Relaxed structures from a DFT study of an adlayer of iPr-dad on Si-terminated CoSi2(111)

They can include metastable forms and reference structures, such as a clean host or a free molecule. Learned potentials proposed many of the starting structures, and made any amorphous part.

A slab (C32Co48H64N8Si96), relaxed in rev-vdW-DF2 with the first 72 atoms held:
248
Lattice="13.1029 0 0 -6.5515 11.3475 0 0 0 32.5" pbc="T T F"
Si 4.368 0 6
Si 10.919 0 6
Si 1.092 1.891 6
Si 7.643 1.891 6
Si -2.184 3.783 6
Si 4.368 3.783 6
Si 1.092 5.674 6
Si 7.643 5.674 6
Si -2.184 7.565 6
Si 4.368 7.565 6
Si -5.46 9.456 6
Si 1.092 9.456 6
Co 2.184 0 6.772
Co 8.735 0 6.772
Co -1.092 1.891 6.772
Co 5.46 1.891 6.772
Co 2.184 3.783 6.772
Co 8.735 3.783 6.772
Co -1.092 5.674 6.772
Co 5.459 5.674 6.772
Co -4.368 7.565 6.772
Co 2.184 7.565 6.772
Co -1.092 9.456 6.772
Co 5.459 9.456 6.772
Si 0 0 7.544
Si 6.551 0 7.544
Si 3.276 1.891 7.544
Si 9.827 1.891 7.544
Si 0 3.783 7.544
Si 6.551 3.783 7.544
Si -3.276 5.674 7.544
Si 3.276 5.674 7.544
Si 0 7.565 7.544
Si 6.551 7.565 7.544
Si -3.276 9.456 7.544
Si 3.276 9.456 7.544
Si 2.184 0 9.088
Si 8.735 0 9.088
Si -1.092 1.891 9.088
Si 5.46 1.891 9.088
Si 2.184 3.783 9.088
Si 8.735 3.783 9.088
Si -1.092 5.674 9.088
Si 5.459 5.674 9.088
Si -4.368 7.565 9.088
Si 2.184 7.565 9.088
Si -1.092 9.456 9.088
Si 5.459 9.456 9.088
Co 0 0 9.861
Co 6.551 0 9.861
Co 3.276 1.891 9.861
Co 9.827 1.891 9.861
Co 0 3.783 9.861
Co 6.551 3.783 9.861
Co -3.276 5.674 9.861
Co 3.276 5.674 9.861
Co 0 7.565 9.861
Co 6.551 7.565 9.861
Co -3.276 9.456 9.861
Co 3.276 9.456 9.861
Si 4.368 0 10.633
Si 10.919 0 10.633
Si 1.092 1.891 10.633
Si 7.643 1.891 10.633
Si -2.184 3.783 10.633
Si 4.368 3.783 10.633
Si 1.092 5.674 10.633
Si 7.643 5.674 10.633
Si -2.184 7.565 10.633
Si 4.368 7.565 10.633
Si -5.46 9.456 10.633
Si 1.092 9.456 10.633
Si 6.54 0.027 12.181
Si 3.276 1.888 12.169
Si 9.848 1.88 12.184
Si -0.008 3.766 12.178
Si 6.573 3.789 12.166
Si -3.268 5.663 12.183
Si 3.282 5.713 12.18
Si -0.01 7.564 12.166
Si 6.568 7.588 12.193
Si -3.311 9.47 12.177
Si 3.284 9.453 12.165
Si 6.551 11.341 12.169
Co 4.373 3.8 12.892
Co 1.079 5.675 12.938
Co 7.664 5.662 12.948
Co -2.199 7.582 12.899
Co 1.08 9.466 12.91
Co 1.104 1.866 12.953
Co 7.67 1.918 12.987
Co 10.909 3.775 12.979
Co 4.396 7.602 13.007
Co -5.478 9.499 13.039
Co -2.21 11.342 12.958
Co 4.392 11.314 12.98
Si 5.461 1.904 13.63
Si 2.187 3.792 13.64
Si 2.183 7.577 13.63
Si 2.187 11.342 13.622
Si -1.089 1.884 13.678
Si -1.114 5.681 13.698
Si 5.473 5.681 13.65
Si 8.724 7.569 13.675
Si -1.094 9.457 13.682
Si 2.192 0.012 13.802
Si 8.751 3.791 13.808
Si 5.468 9.457 13.856
Si 1.138 1.885 15.235
Si 4.374 3.799 15.159
Si 1.025 5.649 15.234
Si -2.19 7.598 15.151
Si 1.067 9.44 15.193
Si -2.172 11.322 15.246
Si 7.698 1.947 15.323
Si -2.165 3.783 15.315
Si 7.617 5.645 15.257
Si 4.378 11.321 15.285
Si 4.418 7.623 15.367
Si 7.595 9.528 15.364
Co 5.485 1.866 15.889
Co 2.182 3.78 15.928
Co 5.464 5.66 15.926
Co 2.163 7.517 15.889
Co 2.182 11.313 15.866
Co -1.041 1.913 15.954
Co -1.206 5.748 16.016
Co 8.672 7.638 15.959
Co -1.082 9.388 16.025
Co 8.777 3.837 16.262
Co 2.289 0.099 16.356
Co 5.482 9.524 16.366
Si 3.289 5.641 16.549
Si -3.351 5.836 16.483
Si 3.401 2.035 16.565
Si -3.228 9.414 16.603
Si -0.002 11.324 16.576
Si 0.006 0.118 16.691
Si 9.865 1.772 16.693
Si 6.433 3.746 16.71
Si 0.05 3.874 16.738
Si 0.089 7.509 16.735
Si 3.131 9.387 16.667
Si 6.559 7.44 16.9
N -0.648 6.356 18.009
N 1.222 0.295 18.076
C 9.332 3.433 18.26
C 8.125 4.169 18.27
H -2.205 7.72 18.346
C 4.726 9.849 18.316
C -4.241 10.713 18.266
N 9.502 2.034 18.369
N 6.824 3.645 18.439
C -0.359 4.952 18.41
N 3.385 9.411 18.381
H -4.635 9.696 18.417
H 10.212 4.038 18.518
H -1.352 4.464 18.509
H 8.243 5.243 18.498
C 5.948 9.137 18.453
H 4.86 10.931 18.504
H 0.126 1.948 18.585
H 4.152 3.732 18.61
N 6.216 7.756 18.634
H 2.284 6.828 18.819
H 6.745 9.798 18.795
H 2.024 3.212 18.941
H -2.136 11.225 18.865
C -1.51 7.136 18.982
H -0.173 8.83 19.035
C 0.906 1.349 19.091
H 3.024 1.79 19.142
H 4 7.021 19.247
H 1.214 11.297 19.235
H 5.832 5.287 19.32
C -3.136 10.969 19.279
C 2.079 2.243 19.45
H -3.234 5.858 19.405
H 10.06 0.436 19.533
C 4.697 3.524 19.542
C 6.027 4.222 19.532
C 2.974 7.273 19.549
H -4.218 8.268 19.532
H 1.712 9.004 19.502
C 9.408 1.314 19.637
H 7.255 1.602 19.616
H 4.855 2.439 19.623
C 2.788 8.791 19.572
C 0.202 4.618 19.747
H 7.351 6.374 19.665
C -0.658 8.143 19.746
C 7.973 0.816 19.882
C -2.371 6.297 19.922
C 6.93 7.362 19.879
H -0.012 3.553 19.979
H 12.461 0.146 20.09
C 0.268 0.711 20.334
C 8.089 8.256 20.288
H 4.077 3.871 20.38
H -1.82 5.502 20.434
H 0.098 7.633 20.359
H -1.304 8.756 20.385
H 2.143 2.405 20.535
H 2.741 6.828 20.521
H -5.324 9.285 20.505
N -3.351 10.815 20.526
H 10.977 2.501 20.57
N 0.702 5.369 20.648
H -2.765 6.958 20.703
H 0.988 0.057 20.845
C 9.952 2.164 20.788
H 4.383 9.586 20.846
H 7.815 0.517 20.932
C 6.731 4.076 20.882
H 7.71 4.579 20.902
H 5.128 6.611 20.912
C 3.295 9.437 20.866
H -0.018 1.514 21.031
H 9.33 3.053 20.964
H 2.826 10.409 21.045
H -1.285 10.995 20.996
H 6.886 3.016 21.125
C 6 7.247 21.092
H 8.522 7.868 21.221
H 5.645 8.239 21.395
H 4.203 1.843 21.539
C -2.277 11 21.498
H 9.974 1.575 21.717
H 6.11 4.518 21.674
H 3.062 8.787 21.723
H 0.858 3.657 21.897
H 3.083 4.88 21.878
H 6.568 6.833 21.94
C 0.904 4.767 21.968
H -2.307 8.877 22.07
C 4.091 0.993 22.22
H -1.204 4.855 22.541
C 2.26 5.163 22.549
C -2.353 9.871 22.532
H 3.09 1.04 22.678
H 2.308 6.252 22.707
C -0.23 5.226 22.892
H -0.272 6.327 22.921
H 4.841 1.09 23.019
H -3.301 9.942 23.087
H -1.521 9.955 23.247
H 2.418 4.667 23.518
H -0.067 4.855 23.915

A slab (C32Co48H64N8Si96), relaxed in rev-vdW-DF2 with the first 72 atoms held:
248
Lattice="13.1029 0 0 -6.5515 11.3475 0 0 0 32.5" pbc="T T F"
Si 4.368 0 6
Si 10.919 0 6
Si 1.092 1.891 6
Si 7.643 1.891 6
Si -2.184 3.783 6
Si 4.368 3.783 6
Si 1.092 5.674 6
Si 7.643 5.674 6
Si -2.184 7.565 6
Si 4.368 7.565 6
Si -5.46 9.456 6
Si 1.092 9.456 6
Co 2.184 0 6.772
Co 8.735 0 6.772
Co -1.092 1.891 6.772
Co 5.46 1.891 6.772
Co 2.184 3.783 6.772
Co 8.735 3.783 6.772
Co -1.092 5.674 6.772
Co 5.459 5.674 6.772
Co -4.368 7.565 6.772
Co 2.184 7.565 6.772
Co -1.092 9.456 6.772
Co 5.459 9.456 6.772
Si 0 0 7.544
Si 6.551 0 7.544
Si 3.276 1.891 7.544
Si 9.827 1.891 7.544
Si 0 3.783 7.544
Si 6.551 3.783 7.544
Si -3.276 5.674 7.544
Si 3.276 5.674 7.544
Si 0 7.565 7.544
Si 6.551 7.565 7.544
Si -3.276 9.456 7.544
Si 3.276 9.456 7.544
Si 2.184 0 9.088
Si 8.735 0 9.088
Si -1.092 1.891 9.088
Si 5.46 1.891 9.088
Si 2.184 3.783 9.088
Si 8.735 3.783 9.088
Si -1.092 5.674 9.088
Si 5.459 5.674 9.088
Si -4.368 7.565 9.088
Si 2.184 7.565 9.088
Si -1.092 9.456 9.088
Si 5.459 9.456 9.088
Co 0 0 9.861
Co 6.551 0 9.861
Co 3.276 1.891 9.861
Co 9.827 1.891 9.861
Co 0 3.783 9.861
Co 6.551 3.783 9.861
Co -3.276 5.674 9.861
Co 3.276 5.674 9.861
Co 0 7.565 9.861
Co 6.551 7.565 9.861
Co -3.276 9.456 9.861
Co 3.276 9.456 9.861
Si 4.368 0 10.633
Si 10.919 0 10.633
Si 1.092 1.891 10.633
Si 7.643 1.891 10.633
Si -2.184 3.783 10.633
Si 4.368 3.783 10.633
Si 1.092 5.674 10.633
Si 7.643 5.674 10.633
Si -2.184 7.565 10.633
Si 4.368 7.565 10.633
Si -5.46 9.456 10.633
Si 1.092 9.456 10.633
Si 13.084 0.027 12.171
Si 3.26 1.885 12.181
Si 9.798 1.891 12.177
Si 0.013 3.817 12.176
Si 6.542 3.759 12.169
Si -3.254 5.658 12.169
Si 3.283 5.657 12.18
Si 0.018 7.566 12.18
Si 6.521 7.56 12.16
Si -3.246 9.47 12.165
Si 3.272 9.48 12.179
Si -0.01 11.318 12.189
Co 7.64 5.666 12.877
Co -2.164 7.561 12.916
Co 7.64 9.457 12.891
Co 4.374 0.013 13.026
Co 10.924 0.053 13.014
Co 1.054 1.918 12.963
Co 7.599 1.875 12.967
Co 4.381 3.747 12.954
Co -2.169 3.766 12.953
Co 1.119 5.708 12.98
Co 4.331 7.571 12.982
Co 1.097 9.429 12.986
Si 2.162 0.003 13.598
Si 8.725 3.768 13.623
Si 5.455 5.668 13.616
Si -4.362 7.566 13.581
Si 5.461 9.463 13.586
Si 2.199 3.792 13.699
Si -1.071 5.666 13.68
Si -1.097 9.45 13.721
Si 2.166 11.342 13.684
Si -1.093 1.935 13.817
Si 5.442 1.873 13.829
Si 2.198 7.578 13.842
Si 7.688 5.679 15.143
Si -2.16 7.498 15.203
Si -5.411 9.399 15.186
Si 10.883 0.137 15.335
Si 7.556 1.824 15.297
Si 1.041 1.992 15.281
Si 4.39 3.733 15.27
Si 10.899 3.766 15.263
Si 1.181 5.706 15.313
Si 4.341 7.586 15.327
Si 1.081 9.394 15.319
Si 4.397 0.021 15.399
Co 2.137 0.002 15.829
Co -4.313 7.516 15.84
Co 5.489 9.528 15.808
Co 8.716 3.748 15.879
Co 5.511 5.688 15.859
Co 2.247 3.803 15.984
Co -1.029 5.593 15.967
Co -1.163 9.388 16.015
Co 2.123 11.301 15.955
Co 5.444 1.9 16.311
Co -1.102 2.09 16.345
Co 2.214 7.578 16.33
Si 0.02 0.045 16.425
Si 6.603 3.866 16.484
Si 9.84 5.646 16.535
Si -0.093 7.526 16.627
Si 6.585 7.578 16.553
Si 3.126 1.828 16.739
Si -3.383 9.477 16.741
Si 3.404 9.566 16.702
Si 9.624 1.846 16.771
Si 3.424 5.59 16.773
Si -0.016 11.192 16.88
Si 0.27 3.929 17.009
H 12.096 1.703 18.112
H 7.172 9.531 18.076
C 5.973 1.593 18.336
C 4.705 2.222 18.294
C 11.297 2.497 18.341
C 2.454 6.949 18.346
C 2.5 8.364 18.323
N 3.6 6.108 18.449
N 3.697 9.151 18.419
N 3.465 1.536 18.456
N 9.982 2.038 18.493
H 6.811 2.273 18.548
H 4.701 3.304 18.461
N -3.971 9.091 18.494
H 5.308 11.174 18.48
N 6.162 0.206 18.593
H 1.481 6.531 18.611
H 1.563 8.875 18.562
H 0.86 0.98 18.733
H 8.515 4.319 18.748
N -0.107 4.088 18.81
H 5.899 4.785 18.85
C 7.834 9.019 18.782
H -2.025 8.582 18.889
C -1.308 3.553 19.079
H -2.578 6.403 19.094
H -0.375 6.723 19.259
H -0.162 9.137 19.315
H 2.203 2.951 19.374
H 8.824 6.738 19.398
C -2.983 8.51 19.428
H 2.937 10.86 19.372
H 8.241 1.84 19.488
C 3.745 10.126 19.529
C 5.048 10.9 19.511
H 7.98 0.006 19.612
C 2.605 1.94 19.581
C 9.151 2.42 19.647
C 1.444 0.965 19.665
C 8.713 3.889 19.74
H 3.513 4.38 19.653
H 1.553 4.959 19.652
C 3.963 5.388 19.682
C -3.263 7.021 19.691
H 6.05 8.334 19.704
C 5.477 5.228 19.764
C 0.36 11.195 19.817
H -4.726 11.294 19.806
H -1.893 3.992 19.886
C 0.507 4.825 19.94
H 5.964 6.203 19.885
C 7.13 8.453 19.917
H 5.876 10.318 19.923
H 11.517 0.471 20.099
C -0.161 6.181 20.192
C 0.168 9.724 20.183
H 7.784 3.936 20.327
H 9.44 4.526 20.259
H -2.439 10.375 20.35
H 0.766 1.2 20.498
H 5.737 4.587 20.622
H 1.096 9.294 20.564
H -1.109 6.039 20.725
C -2.901 9.427 20.652
H 6.619 1.786 20.841
H 4.303 2.548 20.827
H -3.15 6.775 20.756
H 0.474 6.815 20.828
C 3.369 1.973 20.902
H 2.413 6.316 20.942
H 2.785 8.72 20.92
C 3.574 9.479 20.902
C 6.552 0.706 21.031
C 9.719 1.977 21.004
C 3.478 6.063 20.96
H -0.579 9.613 20.969
H 9.703 0.889 21.121
H 0.808 3.011 21.141
H 4.035 6.986 21.14
N 7.641 8.152 21.067
H -3.891 9.611 21.076
H 3.612 0.952 21.222
H 10.752 2.323 21.158
H 4.509 9.001 21.22
C 0.462 4.04 21.257
H 5.537 0.484 21.379
H -2.303 8.952 21.443
H 2.753 2.432 21.689
H -0.56 4.014 21.665
H 3.326 10.244 21.656
H 7.249 0.463 21.849
H 9.102 2.411 21.805
H 3.656 5.387 21.811
H 5.77 7.462 21.792
H 1.098 4.541 22.002
H 7.491 5.642 22.036
C 6.79 7.705 22.147
H 6.254 9.741 22.732
C 7.398 6.448 22.777
H 8.403 6.672 23.168
C 6.69 8.836 23.18
H 6.771 6.09 23.608
H 7.692 9.089 23.558
H 6.061 8.528 24.029

A slab (C32Co48H64N8Si96), relaxed in rev-vdW-DF2 with the first 72 atoms held:
248
Lattice="13.1029 0 0 -6.5515 11.3475 0 0 0 32.5" pbc="T T F"
Si 4.368 0 6
Si 10.919 0 6
Si 1.092 1.891 6
Si 7.643 1.891 6
Si -2.184 3.783 6
Si 4.368 3.783 6
Si 1.092 5.674 6
Si 7.643 5.674 6
Si -2.184 7.565 6
Si 4.368 7.565 6
Si -5.46 9.456 6
Si 1.092 9.456 6
Co 2.184 0 6.772
Co 8.735 0 6.772
Co -1.092 1.891 6.772
Co 5.46 1.891 6.772
Co 2.184 3.783 6.772
Co 8.735 3.783 6.772
Co -1.092 5.674 6.772
Co 5.459 5.674 6.772
Co -4.368 7.565 6.772
Co 2.184 7.565 6.772
Co -1.092 9.456 6.772
Co 5.459 9.456 6.772
Si 0 0 7.544
Si 6.551 0 7.544
Si 3.276 1.891 7.544
Si 9.827 1.891 7.544
Si 0 3.783 7.544
Si 6.551 3.783 7.544
Si -3.276 5.674 7.544
Si 3.276 5.674 7.544
Si 0 7.565 7.544
Si 6.551 7.565 7.544
Si -3.276 9.456 7.544
Si 3.276 9.456 7.544
Si 2.184 0 9.088
Si 8.735 0 9.088
Si -1.092 1.891 9.088
Si 5.46 1.891 9.088
Si 2.184 3.783 9.088
Si 8.735 3.783 9.088
Si -1.092 5.674 9.088
Si 5.459 5.674 9.088
Si -4.368 7.565 9.088
Si 2.184 7.565 9.088
Si -1.092 9.456 9.088
Si 5.459 9.456 9.088
Co 0 0 9.861
Co 6.551 0 9.861
Co 3.276 1.891 9.861
Co 9.827 1.891 9.861
Co 0 3.783 9.861
Co 6.551 3.783 9.861
Co -3.276 5.674 9.861
Co 3.276 5.674 9.861
Co 0 7.565 9.861
Co 6.551 7.565 9.861
Co -3.276 9.456 9.861
Co 3.276 9.456 9.861
Si 4.368 0 10.633
Si 10.919 0 10.633
Si 1.092 1.891 10.633
Si 7.643 1.891 10.633
Si -2.184 3.783 10.633
Si 4.368 3.783 10.633
Si 1.092 5.674 10.633
Si 7.643 5.674 10.633
Si -2.184 7.565 10.633
Si 4.368 7.565 10.633
Si -5.46 9.456 10.633
Si 1.092 9.456 10.633
Si 6.546 0.021 12.184
Si 3.273 1.89 12.17
Si 9.845 1.873 12.188
Si -0.012 3.768 12.181
Si 6.567 3.783 12.165
Si 3.277 5.721 12.182
Si 9.832 5.66 12.182
Si 0 7.568 12.168
Si 6.559 7.589 12.191
Si -3.304 9.472 12.174
Si 3.28 9.456 12.172
Si 6.548 11.341 12.171
Co 1.098 1.869 12.949
Co 4.367 3.805 12.89
Co 1.08 5.678 12.939
Co 7.654 5.657 12.941
Co -2.19 7.584 12.894
Co 1.087 9.464 12.922
Co 7.668 1.911 12.98
Co 10.903 3.768 12.974
Co 4.389 7.606 13.01
Co -5.472 9.5 13.024
Co -2.207 11.344 12.953
Co 4.391 11.317 12.977
Si 5.461 1.909 13.627
Si 2.182 3.796 13.639
Si 5.465 5.685 13.649
Si 8.728 7.565 13.633
Si 12.011 1.884 13.697
Si -1.114 5.674 13.689
Si 2.182 7.576 13.671
Si -1.088 9.462 13.684
Si 2.19 11.344 13.666
Si 2.194 0.018 13.796
Si 8.742 3.78 13.799
Si 5.468 9.458 13.851
Si -2.17 7.604 15.145
Si 1.122 1.896 15.228
Si 4.359 3.808 15.16
Si 7.581 5.635 15.239
Si 1.008 5.659 15.245
Si 1.064 9.451 15.217
Si -2.164 11.325 15.24
Si 7.704 1.914 15.326
Si 10.923 3.752 15.312
Si -5.49 9.534 15.34
Si 4.374 11.321 15.295
Si 4.381 7.62 15.364
Co 5.482 1.867 15.88
Co 2.171 3.787 15.92
Co 5.436 5.658 15.928
Co 2.117 7.521 15.941
Co 8.687 7.63 15.896
Co 2.196 11.302 15.929
Co -1.048 1.911 15.985
Co -1.223 5.723 15.997
Co -1.1 9.406 16.028
Co 8.742 3.813 16.239
Co 2.289 0.108 16.329
Co 5.516 9.517 16.326
Si 9.734 5.799 16.376
Si 3.395 2.043 16.537
Si 3.257 5.66 16.609
Si -3.244 9.418 16.597
Si 0.013 11.338 16.618
Si 0.018 0.121 16.693
Si 6.424 3.731 16.715
Si 3.165 9.372 16.713
Si 9.867 1.756 16.798
Si 0.045 3.892 16.759
Si 6.577 7.436 16.822
Si 0.013 7.519 16.79
N -0.811 6.346 17.991
N 1.261 0.303 18.068
C 9.331 3.521 18.219
C 8.107 4.239 18.255
H -2.693 7.27 18.27
C 6.064 9.158 18.345
C 4.812 9.813 18.3
C -4.156 10.757 18.262
H 10.214 4.157 18.351
C -0.331 5.011 18.427
H 8.215 5.327 18.426
N 3.537 9.223 18.445
N 9.548 2.15 18.478
H 4.122 3.702 18.512
N 6.819 3.691 18.454
N 6.336 7.783 18.534
H 0.86 9.376 18.535
H -4.497 9.746 18.533
H 4.859 10.896 18.533
H 4.378 0.359 18.703
H 0.026 1.828 18.697
H 1.958 3.169 18.73
H -1.241 4.423 18.657
H 6.866 9.823 18.657
C -1.86 6.96 18.929
H -1.023 8.963 18.954
C 0.903 1.307 19.128
H 5.729 5.356 19.18
H 2.573 10.918 19.175
C -3.021 11.168 19.181
H 2.977 1.868 19.325
C 1.99 2.318 19.419
C 4.651 3.559 19.465
C 5.951 4.313 19.473
C 1.361 9.23 19.503
C 2.713 9.87 19.476
H 4.862 2.488 19.601
H -4.175 8.189 19.577
C -1.364 8.19 19.648
H 10.412 0.767 19.74
C 0.407 4.925 19.707
H 9.962 5.298 19.651
H 7.263 6.375 19.727
H 1.428 8.152 19.714
C 9.848 1.702 19.843
C 6.912 7.405 19.838
C -2.429 6.039 20.011
H 7.87 0.784 20.083
H -1.459 2.913 20.1
H 0.304 3.923 20.167
H -2.199 8.615 20.216
H 6.174 11.24 20.213
H 3.99 3.905 20.27
H -0.564 7.912 20.341
C 8.104 8.233 20.299
H 0.742 9.717 20.269
C 0.456 0.582 20.403
N 0.973 5.86 20.368
N -3.034 10.887 20.427
H 1.91 2.684 20.452
H -5.258 9.281 20.486
C 8.548 1.467 20.612
C 10.725 2.663 20.643
H -1.644 5.533 20.581
H 4.919 6.966 20.589
H 5.42 0.463 20.675
H 8.037 2.425 20.71
H -2.968 6.67 20.727
H 1.291 0.026 20.851
H 10.191 3.592 20.885
C 6.545 4.276 20.882
H 7.592 4.616 20.924
C 5.833 7.48 20.91
C 3.349 9.803 20.859
H 4.336 10.288 20.909
H 0.114 1.332 21.131
H 5.587 8.532 21.098
H 3.466 8.756 21.159
C 4.587 0.055 21.289
H 6.491 3.258 21.291
H 3.469 5.512 21.287
H 8.47 7.833 21.257
H 5.953 4.921 21.544
H 8.747 1.08 21.625
H 3.617 2.01 21.559
H 11.008 2.186 21.594
H 2.694 10.296 21.591
C 1.346 5.526 21.746
H -0.873 9.537 21.691
H 1.244 4.429 21.915
H 6.188 7.052 21.86
C 2.785 5.936 22.032
H 2.882 7.029 21.999
C 4.002 1.179 22.158
C -1.427 10.315 22.223
H 0.434 7.331 22.54
H -0.649 5.917 22.563
C 0.39 6.243 22.706
H 3.181 0.784 22.776
H 4.783 1.572 22.827
H -2.262 9.839 22.761
H 3.094 5.59 23.03
H -0.752 10.769 22.964
H 0.677 6.041 23.749
